Relaxed structures from a DFT study of these cases:
- an O vacancy with added S near the interface of amorphous HfO2 on amorphous InGa3Zn2O8
- an O vacancy near the interface of amorphous HfO2 on amorphous InGa3Zn2O8

They can include metastable forms and reference structures, such as a clean host or a free molecule. Learned potentials proposed many of the starting structures, and made any amorphous part.

A periodic cell (Ga30Hf40In10O159SZn20, charge +1, net moment 1 μB), relaxed in r2SCAN:
260
Lattice="11 0 0 0 11 0 0 0 25.96" pbc="T T T"
O 6.275 8.428 0.023
Ga 0.87 4.847 0.192
O 0.625 1.327 0.371
Ga 1.813 9.359 0.551
O 4.515 5.745 0.745
O 4.284 10.99 0.661
O 10.282 5.837 0.946
O 0.499 8.091 0.852
O 3.443 8.459 0.914
Zn 4.779 1.889 0.977
In 9.742 2.437 1.082
O 7.712 9.967 1.323
Zn 7.288 0.855 1.708
O 1.837 5.518 1.676
O 7.182 5.863 1.698
Zn 7.091 7.968 1.769
In 9.816 9.807 1.81
O 1.071 10.379 1.939
Ga 1.417 1.3 2.117
O 6.233 2.616 2.135
Zn 5.719 4.572 2.078
Ga 4.511 9.769 2.084
O 3.17 2.032 2.168
Ga 0.522 6.782 2.273
O 9.023 7.786 2.316
O 0.604 3.042 2.365
O 9.352 0.856 2.455
O 8.91 3.726 2.543
Ga 8.904 5.614 2.508
In 3.477 6.765 2.468
Zn 2.64 3.844 2.691
O 5.241 8.076 2.851
O 5.787 0.058 2.966
O 1.726 7.86 3.159
O 4.25 4.893 3.375
O 3.372 10.161 3.487
Zn 7.575 2.855 3.613
O 10.595 5.809 3.557
Zn 4.067 1.012 3.685
Ga 1.53 9.668 3.726
Ga 0.173 4.077 3.868
O 10.326 9.637 3.969
O 1.192 0.764 4.054
O 8.172 6.062 4.254
Ga 6.76 10.644 4.449
In 10.102 0.797 4.482
In 9.071 7.952 4.47
O 1.904 4.263 4.562
Ga 5.459 7.883 4.702
O 7.113 8.881 4.684
O 8.033 0.972 4.907
O 3.468 6.892 4.87
O 10.252 2.968 5.011
O 6.622 3.551 5.082
Ga 3.47 5.046 5.157
O 3.701 1.959 5.257
Ga 7.215 5.196 5.505
O 1.648 9.334 5.592
O 5.884 6.424 5.697
O 5.893 0.226 5.966
In 1.92 1.237 6.004
Zn 5.078 2.9 6.135
Ga 2.764 8.018 6.12
O 4.584 8.681 6.337
O 9.754 7.901 6.431
O 10.832 0.326 6.525
Zn 0.024 9.32 6.646
Ga 7.484 1.1 6.737
Ga 10.47 3.398 6.777
O 4.087 4.517 6.829
Ga 4.743 10.375 7.084
O 7.951 5.209 7.217
O 1.071 2.643 7.309
O 10.542 5.139 7.295
O 3.047 0.026 7.397
Zn 5.666 7.211 7.4
O 6.324 2.317 7.537
O 9.111 2.292 7.52
Ga 9.131 6.623 7.594
O 2.048 7.431 7.708
O 8.331 10.751 7.764
Ga 9.964 0.612 8.187
O 7.412 7.646 8.202
Zn 0.934 5.888 8.272
In 7.733 3.607 8.569
O 0.388 9.839 8.632
O 5.772 10.405 8.606
Ga 4.225 4.659 8.751
Ga 7.447 9.413 8.814
O 4.557 6.632 8.877
Ga 2.197 10.335 8.887
Zn 1.755 2.659 9.02
Zn 5.494 1.521 9.125
O 3.787 2.861 9.124
O 10.202 6.924 9.19
O 6.048 4.591 9.54
Ga 2.855 7.383 9.451
O 2.362 5.473 9.606
O 3.465 9.173 9.562
O 1.986 0.769 9.98
O 9.988 1.002 10.022
O 7.256 1.946 9.974
Ga 10.706 8.714 9.985
O 8.927 9.381 10.104
In 6.319 6.613 10.19
O 8.921 4.133 10.305
O 6.411 8.81 10.456
Ga 9.554 5.845 10.626
O 1.325 7.872 10.58
Ga 4.885 9.91 10.605
O 4.888 0.738 10.754
O 1.2 3.143 10.785
Ga 8.37 0.821 10.945
O 8.164 6.874 11.131
Zn 0.548 0.472 11.184
In 3.355 2.057 11.152
Zn 7.262 3.365 11.31
Ga 1.862 4.839 11.438
Ga 7.939 8.797 11.649
O 3.599 4.085 11.676
O 10.938 5.289 11.685
O 4.98 6.776 11.826
O 0.045 9.632 11.83
In 10.321 3.105 12.038
O 7.663 10.656 12.184
O 8.439 2.026 12.415
O 4.518 9.482 12.367
Ga 1.099 8.072 12.468
Ga 4.745 5.14 12.561
O 2.058 6.362 12.787
O 2.961 1.087 12.929
O 0.138 1.306 12.911
S 6.756 4.437 13.106
Zn 5.64 8.118 13.136
O 1.333 3.804 13.331
O 7.544 8.207 13.339
O 10.554 7.427 13.383
Zn 10.327 10.452 13.438
Zn 3.384 10.29 13.596
O 9.735 4.116 13.849
Hf 0.176 5.523 13.86
O 2.102 8.676 13.999
Hf 7.392 0.88 14.055
Hf 1.768 2.087 14.14
O 4.18 5.272 14.351
Zn 8.962 7.581 14.526
Hf 3.103 6.968 14.673
O 8.826 10.72 14.688
O 5.691 1.969 14.876
O 4.89 7.929 14.914
O 0.27 10.524 15.118
O 6.125 10.529 15.203
O 8.488 2.148 15.317
O 1.572 5.752 15.331
Hf 5.204 3.857 15.358
O 3.021 10.837 15.424
O 3.174 2.869 15.515
O 9.935 5.947 15.587
O 0.665 1.935 15.827
Hf 8.873 4.157 15.772
O 6.978 4.95 15.836
Hf 9.939 0.838 16.079
O 7.998 7.934 16.134
Hf 1.505 9.438 16.181
Hf 4.701 0.626 16.264
Hf 6.158 8.766 16.361
O 2.692 7.71 16.571
O 10.936 8.07 16.78
O 10.899 4.042 16.956
Hf 0.552 6.136 17.048
Hf 1.853 2.973 17.204
O 5.129 4.038 17.302
O 4.727 9.812 17.472
O 9.954 10.388 17.52
O 5.469 7.224 17.604
O 6.016 1.204 17.693
O 8.412 4.274 17.754
Hf 9.066 8.498 17.804
O 3.478 1.765 17.872
O 9.556 1.841 17.86
Hf 6.771 5.575 17.912
O 2.053 10.103 17.921
O 2.098 4.844 17.983
O 7.329 9.611 17.992
Hf 3.647 8.082 18.412
O 1.037 1.788 18.659
O 8.185 6.825 18.71
Hf 5.24 2.771 18.911
Hf 10.057 3.641 18.875
O 10.722 5.749 18.898
O 1.673 7.541 19.033
Hf 10.151 0.458 19.236
Hf 6.537 0.008 19.328
Hf 2.684 0.47 19.351
O 6.145 4.651 19.577
O 3.843 6.397 19.63
O 10.105 8.404 19.58
O 6.959 2.068 19.857
Hf 1.785 5.638 19.914
O 4.658 0.932 20.011
O 3.436 9.433 20.016
O 8.449 10.804 20.137
O 0.8 10.754 20.213
O 0.743 3.92 20.322
O 8.88 4.513 20.284
O 9.875 2.09 20.453
O 4.123 3.435 20.472
Hf 9.445 6.482 20.468
Hf 0.901 8.75 20.541
O 6.197 9.791 20.974
O 2.37 1.574 21.153
Hf 4.724 5.325 21.215
Hf 7.585 3.318 21.297
O 0.393 6.766 21.288
O 8.059 7.689 21.342
Hf 0.572 2.309 21.513
O 2.662 5.61 21.746
Hf 8.15 9.631 21.841
Hf 4.403 9.058 21.857
O 5.294 7.195 22.003
O 10.293 9.442 21.972
Hf 4.188 2.019 22.057
O 6.614 4.925 22.067
O 2.307 8.443 22.093
O 6.203 2.165 22.519
O 9.121 5.721 22.498
O 4.233 10.966 22.532
O 8.686 2.823 22.932
O 4.22 3.99 22.931
Hf 7.239 6.696 22.974
O 0.479 3.479 23.122
Hf 1.648 6.778 23.082
O 0.438 0.944 23.228
O 7.192 8.738 23.5
O 8.7 10.773 23.505
Hf 10.701 10.161 23.772
Hf 9.671 4.363 23.861
O 3.176 1.715 24.034
O 0.374 8.213 23.992
O 4.272 8.918 24.015
Hf 7.101 2.215 24.402
O 3.103 6.369 24.42
O 0.317 5.792 24.508
O 5.793 5.986 24.485
Hf 3.929 10.853 24.562
O 6.073 0.323 24.689
Hf 1.27 2.181 24.663
Hf 4.14 4.496 24.818
O 8.46 6.639 24.76
O 1.914 10.298 24.948
O 8.048 3.935 25.067
Hf 7.511 9.98 25.149
O 5.431 3.018 25.409
Hf 10.202 7.355 25.396
Hf 4.635 7.469 25.369
O 10.681 3.496 25.522
O 2.333 3.821 25.486
O 9.62 9.427 25.511
Zn 7.214 5.486 25.803
O 8.204 1.278 25.886

A periodic cell (Ga30Hf40In10O159SZn20, charge +1, net moment 1 μB), relaxed in r2SCAN:
260
Lattice="11 0 0 0 11 0 0 0 25.96" pbc="T T T"
O 6.269 8.409 0.015
Ga 0.852 4.852 0.195
O 0.617 1.332 0.366
Ga 1.806 9.355 0.542
O 4.505 5.739 0.736
O 4.268 10.983 0.663
O 0.511 8.069 0.834
O 3.436 8.451 0.92
Zn 4.768 1.884 0.973
O 10.263 5.833 0.951
In 9.735 2.431 1.079
O 7.694 9.966 1.323
Zn 7.279 0.853 1.704
O 1.822 5.514 1.682
O 7.17 5.853 1.697
Zn 7.076 7.964 1.777
In 9.788 9.811 1.811
O 1.046 10.37 1.925
Ga 1.403 1.291 2.11
O 6.22 2.604 2.134
Zn 5.71 4.561 2.074
Ga 4.494 9.756 2.087
O 3.156 2.022 2.163
Ga 0.501 6.778 2.274
O 9.027 7.78 2.313
O 0.596 3.035 2.366
O 9.345 0.855 2.46
O 8.904 3.717 2.542
Ga 8.889 5.602 2.504
In 3.462 6.753 2.469
Zn 2.62 3.834 2.686
O 5.229 8.058 2.861
O 5.767 0.038 2.967
O 1.703 7.849 3.174
O 4.239 4.87 3.37
O 3.346 10.151 3.479
Zn 7.566 2.847 3.602
O 10.577 5.8 3.563
Zn 4.061 1 3.672
Ga 1.502 9.661 3.715
Ga 0.155 4.065 3.869
O 1.174 0.745 4.047
O 10.323 9.624 3.972
O 8.148 6.051 4.255
Ga 6.749 10.611 4.436
In 10.089 0.78 4.486
In 9.081 7.926 4.466
O 1.888 4.258 4.562
Ga 5.478 7.841 4.706
O 7.117 8.852 4.682
O 8.022 0.933 4.912
O 3.469 6.862 4.861
O 10.236 2.939 5.001
O 6.62 3.529 5.08
Ga 3.467 5.012 5.152
O 3.694 1.935 5.251
Ga 7.216 5.169 5.517
O 1.647 9.347 5.594
O 5.878 6.391 5.724
O 5.875 0.185 5.956
In 1.927 1.166 5.989
Zn 5.087 2.854 6.126
Ga 2.769 8.02 6.077
O 4.587 8.641 6.342
O 9.756 7.877 6.434
O 10.82 0.294 6.547
Ga 7.46 1.045 6.73
Zn 0.021 9.299 6.661
Ga 10.487 3.347 6.767
O 4.088 4.474 6.828
Ga 4.757 10.328 7.097
O 10.524 5.106 7.224
O 7.945 5.174 7.234
O 1.106 2.614 7.266
Zn 5.64 7.17 7.431
O 3.066 10.997 7.418
O 6.328 2.271 7.534
O 9.124 2.266 7.53
Ga 9.12 6.595 7.589
O 2.066 7.42 7.674
O 8.317 10.708 7.765
Zn 0.944 5.875 8.106
Ga 9.926 0.588 8.194
O 7.402 7.598 8.218
In 7.747 3.56 8.578
O 5.79 10.346 8.609
Ga 4.236 4.588 8.734
O 0.426 9.79 8.655
Ga 7.455 9.364 8.838
O 4.551 6.577 8.939
Ga 2.228 10.277 8.901
Zn 1.816 2.481 8.967
Zn 5.502 1.424 9.123
O 3.796 2.793 9.167
O 10.246 6.884 9.156
Ga 2.842 7.339 9.417
O 6.055 4.547 9.508
O 2.322 5.389 9.467
O 3.492 9.114 9.572
O 2.035 0.701 10.015
O 9.914 0.952 10.03
O 7.219 1.968 9.99
Ga 10.74 8.667 10.003
O 8.959 9.312 10.101
In 6.365 6.542 10.207
O 8.929 4.122 10.348
O 6.432 8.755 10.497
O 0.958 2.999 10.632
Ga 9.606 5.829 10.603
O 1.366 7.797 10.605
Ga 4.883 9.818 10.69
O 4.949 0.648 10.806
Ga 8.306 0.86 10.985
Zn 0.507 0.484 11.136
Ga 1.701 4.607 11.105
O 8.22 6.851 11.109
In 3.421 1.937 11.202
Zn 7.08 3.395 11.32
O 3.443 4.035 11.584
O 0.045 5.316 11.649
Ga 7.994 8.76 11.661
O 0.113 9.613 11.835
O 5.154 6.618 11.949
In 10.166 3.111 12.001
O 7.744 10.634 12.22
O 8.248 2.1 12.448
O 4.483 9.303 12.406
Ga 1.191 8.081 12.49
Ga 3.996 5.39 12.617
O 10.987 1.324 12.829
O 2.887 0.963 12.942
S 6.623 4.801 12.895
O 2.326 6.393 12.855
Zn 5.753 8.088 13.239
O 1.341 3.718 13.314
O 10.677 7.366 13.356
O 7.655 8.198 13.359
Zn 10.352 10.423 13.435
Zn 3.481 10.22 13.679
O 9.74 4.178 13.8
Hf 0.295 5.482 13.838
Hf 7.424 0.847 14.085
Hf 1.609 1.95 14.101
O 2.081 8.682 14.097
O 4.165 5.32 14.465
Zn 8.961 7.448 14.542
O 5.751 2.126 14.691
O 8.917 10.71 14.734
Hf 3.158 7.092 14.851
O 4.943 8.017 14.998
O 0.513 10.806 15.001
Hf 5.5 4.048 15.206
O 8.506 2.168 15.311
O 6.099 10.67 15.254
O 1.627 5.754 15.366
O 3.142 2.573 15.473
O 10.007 5.968 15.551
O 3.238 10.66 15.553
O 7.171 5.046 15.715
O 0.532 2.141 15.807
Hf 9.022 4.146 15.796
Hf 9.97 0.884 16.091
Hf 4.601 1.016 16.114
O 7.959 7.938 16.157
Hf 1.461 9.538 16.242
Hf 6.185 8.912 16.466
O 2.683 7.801 16.674
O 10.957 8.094 16.701
O 10.899 4.125 16.995
O 5.25 4.021 17.142
Hf 0.596 6.178 17.066
Hf 1.855 3.029 17.164
O 10.243 10.399 17.461
O 5.935 1.256 17.613
O 5.484 7.233 17.573
O 8.422 4.29 17.736
Hf 9.138 8.531 17.752
O 9.511 1.828 17.869
O 3.475 1.878 17.883
Hf 6.829 5.659 17.869
O 7.535 9.79 17.885
O 2.132 10.17 17.939
O 2.126 4.882 17.995
O 4.962 9.757 17.951
Hf 3.678 8.136 18.495
O 1.038 1.882 18.604
O 8.23 6.888 18.685
Hf 5.249 2.848 18.86
Hf 10.058 3.656 18.894
O 10.726 5.788 18.903
O 1.653 7.576 19.04
Hf 6.408 10.98 19.237
Hf 10.056 0.429 19.252
Hf 2.657 0.557 19.352
O 6.092 4.762 19.483
O 10.123 8.488 19.552
O 3.833 6.469 19.672
O 6.914 2.105 19.807
Hf 1.765 5.672 19.932
O 4.619 0.977 20
O 3.261 9.472 20.12
O 8.358 10.828 20.133
O 0.757 10.837 20.197
O 0.707 3.951 20.339
O 8.858 4.545 20.266
O 9.85 2.1 20.439
O 4.146 3.472 20.454
Hf 9.454 6.521 20.465
Hf 0.948 8.816 20.553
O 6.133 9.78 20.935
O 2.35 1.638 21.163
Hf 4.723 5.349 21.211
Hf 7.595 3.296 21.285
O 0.391 6.818 21.278
O 8.044 7.71 21.322
Hf 0.537 2.32 21.527
O 2.645 5.624 21.753
Hf 8.096 9.653 21.822
Hf 4.366 9.076 21.887
O 10.262 9.491 21.947
Hf 4.191 2.044 22.039
O 6.624 4.927 22.012
O 5.282 7.208 22.02
O 2.275 8.463 22.166
O 6.211 2.168 22.504
O 9.127 5.742 22.478
O 4.224 10.992 22.534
O 8.696 2.832 22.92
O 4.225 4.003 22.919
Hf 7.228 6.701 22.958
O 0.465 3.499 23.126
Hf 1.619 6.782 23.095
O 0.416 0.955 23.228
O 7.176 8.735 23.492
O 8.661 10.782 23.5
Hf 10.658 10.172 23.759
Hf 9.65 4.391 23.866
O 3.161 1.737 24.033
O 0.311 8.217 23.975
O 4.267 8.94 24.027
Hf 7.098 2.212 24.4
O 3.087 6.376 24.418
O 0.298 5.803 24.519
O 5.78 5.982 24.469
Hf 3.91 10.876 24.568
O 6.058 0.329 24.696
Hf 1.254 2.196 24.66
O 8.453 6.612 24.743
Hf 4.128 4.496 24.814
O 1.906 10.297 24.944
O 8.022 3.942 25.048
Hf 7.485 9.975 25.157
O 5.419 3.015 25.404
Hf 10.175 7.367 25.404
Hf 4.624 7.468 25.363
O 10.661 3.503 25.52
O 2.316 3.833 25.484
O 9.594 9.43 25.512
Zn 7.189 5.49 25.799
O 8.203 1.288 25.879

A periodic cell (Ga30Hf40In10O159SZn20, charge +1, net moment 1 μB), relaxed in r2SCAN:
260
Lattice="11 0 0 0 11 0 0 0 25.96" pbc="T T T"
O 6.296 8.402 0.015
Ga 0.874 4.842 0.205
O 0.629 1.319 0.368
Ga 1.823 9.349 0.554
O 4.519 5.739 0.739
O 4.282 10.986 0.661
O 0.562 8.033 0.813
O 3.459 8.457 0.915
Zn 4.776 1.884 0.99
O 10.282 5.824 0.95
In 9.736 2.437 1.087
O 7.71 9.96 1.334
Zn 7.289 0.852 1.72
O 1.841 5.504 1.69
O 7.189 5.868 1.711
Zn 7.099 7.97 1.788
In 9.802 9.821 1.828
O 1.048 10.36 1.934
Ga 1.41 1.292 2.119
O 6.232 2.616 2.139
Zn 5.728 4.572 2.094
Ga 4.511 9.768 2.09
O 3.165 2.023 2.173
Ga 0.518 6.776 2.276
O 9.065 7.786 2.318
O 0.598 3.032 2.369
O 9.35 0.864 2.468
O 8.906 3.721 2.549
Ga 8.91 5.606 2.519
In 3.472 6.764 2.47
Zn 2.646 3.835 2.696
O 5.239 8.075 2.852
O 5.778 0.055 2.976
O 1.716 7.858 3.162
O 4.252 4.897 3.375
O 3.357 10.159 3.478
Zn 7.573 2.852 3.62
O 10.601 5.795 3.562
Zn 4.059 1.004 3.695
Ga 1.518 9.664 3.733
Ga 0.181 4.067 3.875
O 10.324 9.648 3.987
O 1.191 0.759 4.055
O 8.182 6.067 4.263
In 10.104 0.806 4.496
In 9.08 7.955 4.475
Ga 6.763 10.65 4.455
O 1.912 4.248 4.565
Ga 5.463 7.888 4.698
O 7.119 8.885 4.678
O 8.037 0.976 4.921
O 3.464 6.89 4.877
O 10.253 2.971 5.025
O 6.619 3.562 5.081
Ga 3.474 5.044 5.158
O 3.705 1.955 5.266
Ga 7.223 5.199 5.515
O 1.644 9.332 5.598
O 5.893 6.431 5.693
O 5.898 0.235 5.97
In 1.921 1.241 6.01
Zn 5.087 2.896 6.144
Ga 2.764 8.02 6.127
O 4.584 8.695 6.323
O 9.753 7.911 6.442
O 10.837 0.337 6.541
Zn 0.024 9.332 6.659
Ga 7.488 1.1 6.752
Ga 10.472 3.405 6.792
O 4.095 4.516 6.826
Ga 4.75 10.383 7.092
O 7.967 5.207 7.226
O 1.076 2.652 7.314
O 10.565 5.15 7.299
O 3.05 0.027 7.4
Zn 5.673 7.245 7.38
O 6.341 2.323 7.546
O 9.122 2.305 7.551
Ga 9.153 6.616 7.593
O 2.048 7.445 7.723
O 8.345 10.765 7.791
Ga 9.975 0.628 8.212
O 7.411 7.652 8.217
Zn 0.956 5.889 8.288
In 7.728 3.615 8.601
O 0.389 9.857 8.649
O 5.79 10.403 8.597
Ga 4.241 4.676 8.743
O 4.554 6.654 8.839
Ga 7.454 9.426 8.831
Ga 2.207 10.345 8.896
Zn 1.782 2.678 9.016
Zn 5.496 1.531 9.133
O 3.79 2.889 9.131
O 10.218 6.924 9.192
O 6.055 4.632 9.538
Ga 2.873 7.397 9.461
O 2.391 5.484 9.628
O 3.473 9.186 9.579
O 1.974 0.782 9.979
O 7.221 2.038 10.043
Ga 10.721 8.714 9.993
O 9.965 1.022 10.06
In 6.321 6.665 10.135
O 8.944 9.347 10.12
O 8.974 4.127 10.32
O 6.427 8.842 10.473
Ga 9.585 5.851 10.626
O 1.334 7.871 10.59
Ga 4.879 9.92 10.655
O 4.883 0.742 10.752
O 1.234 3.155 10.792
Ga 8.335 0.895 10.973
O 8.162 6.847 11.13
Zn 0.547 0.466 11.191
In 3.363 2.05 11.152
Zn 7.309 3.455 11.409
Ga 1.909 4.836 11.453
O 3.66 4.062 11.719
O 10.97 5.3 11.686
Ga 7.95 8.813 11.668
O 4.954 6.803 11.757
O 0.069 9.634 11.846
In 10.333 3.109 11.995
O 7.686 10.682 12.186
O 4.517 9.475 12.393
O 8.375 2.082 12.466
Ga 4.778 5.19 12.539
Ga 1.118 8.07 12.476
O 2.092 6.358 12.793
O 2.928 1.084 12.927
O 0.105 1.317 12.91
S 6.982 4.966 12.975
Zn 5.656 8.125 13.137
O 1.359 3.805 13.33
O 7.568 8.236 13.35
O 10.573 7.422 13.386
Zn 10.322 10.427 13.442
Zn 3.387 10.291 13.599
O 9.761 4.093 13.825
Hf 0.195 5.519 13.849
Hf 7.408 0.844 14.048
O 2.109 8.656 14.026
Hf 1.733 2.072 14.127
O 4.227 5.252 14.325
Zn 8.953 7.561 14.516
Hf 3.122 6.955 14.676
O 8.836 10.676 14.705
O 5.708 1.982 14.799
O 4.912 7.895 14.921
O 0.291 10.523 15.111
O 6.13 10.519 15.211
O 8.513 2.103 15.31
O 1.59 5.733 15.33
Hf 5.12 3.801 15.386
O 3.03 10.826 15.434
O 3.158 2.85 15.527
O 6.975 4.755 15.628
O 9.945 5.919 15.566
Hf 8.913 4.091 15.739
O 0.65 1.928 15.833
Hf 9.946 0.802 16.088
O 7.987 7.854 16.158
Hf 1.514 9.422 16.178
Hf 4.715 0.585 16.264
Hf 6.171 8.742 16.357
O 2.7 7.698 16.572
O 10.933 8.055 16.773
O 10.885 4.023 16.959
Hf 0.54 6.116 17.031
Hf 1.836 2.952 17.216
O 5.132 4.058 17.304
O 4.744 9.809 17.468
O 9.974 10.371 17.539
O 5.463 7.215 17.599
O 6.017 1.213 17.687
O 8.375 4.298 17.694
Hf 9.071 8.481 17.808
O 3.477 1.771 17.887
O 9.537 1.834 17.866
Hf 6.764 5.583 17.919
O 2.082 10.083 17.919
O 2.085 4.831 17.98
O 7.344 9.611 17.98
Hf 3.635 8.083 18.418
O 1.025 1.759 18.656
O 8.158 6.824 18.73
Hf 5.24 2.769 18.916
Hf 10.029 3.638 18.871
O 10.7 5.748 18.881
O 1.663 7.545 19.039
Hf 10.153 0.459 19.247
Hf 6.544 0.006 19.33
Hf 2.688 0.459 19.358
O 6.118 4.698 19.555
O 3.826 6.399 19.631
O 10.091 8.389 19.584
O 6.957 2.079 19.861
Hf 1.772 5.639 19.908
O 4.666 0.927 20.01
O 3.452 9.434 20.017
O 8.448 10.805 20.145
O 8.832 4.504 20.24
O 0.805 10.738 20.209
O 0.716 3.917 20.296
O 9.864 2.093 20.467
O 4.139 3.429 20.479
Hf 9.434 6.464 20.465
Hf 0.884 8.739 20.556
O 6.203 9.788 20.978
O 2.367 1.587 21.148
Hf 4.715 5.324 21.219
Hf 7.604 3.294 21.332
O 0.384 6.752 21.286
O 8.065 7.679 21.349
Hf 0.567 2.323 21.524
O 2.649 5.589 21.739
Hf 4.404 9.052 21.861
Hf 8.153 9.621 21.852
O 5.298 7.187 22.003
O 10.295 9.446 21.97
Hf 4.189 2.016 22.067
O 6.61 4.905 22.055
O 2.309 8.426 22.088
O 6.207 2.151 22.526
O 9.113 5.672 22.458
O 4.226 10.961 22.529
O 4.22 3.987 22.934
O 8.688 2.819 22.969
Hf 7.243 6.674 22.969
O 0.469 3.489 23.127
Hf 1.649 6.761 23.085
O 0.439 0.942 23.226
O 7.226 8.709 23.516
O 8.707 10.76 23.515
Hf 10.705 10.158 23.779
Hf 9.649 4.388 23.903
O 3.171 1.709 24.032
O 0.359 8.199 23.973
O 4.281 8.914 24.014
Hf 7.1 2.198 24.423
O 3.114 6.365 24.408
O 0.325 5.785 24.514
O 5.805 5.975 24.483
Hf 3.926 10.847 24.565
O 6.072 0.304 24.689
Hf 1.265 2.185 24.664
O 8.507 6.538 24.727
Hf 4.143 4.491 24.826
O 1.914 10.281 24.945
O 8.042 3.909 25.109
Hf 7.515 9.973 25.169
O 5.423 3.001 25.412
Hf 10.211 7.352 25.403
Hf 4.648 7.464 25.372
O 10.684 3.491 25.53
O 2.335 3.818 25.488
O 9.63 9.409 25.524
Zn 7.209 5.478 25.819
O 8.209 1.254 25.886
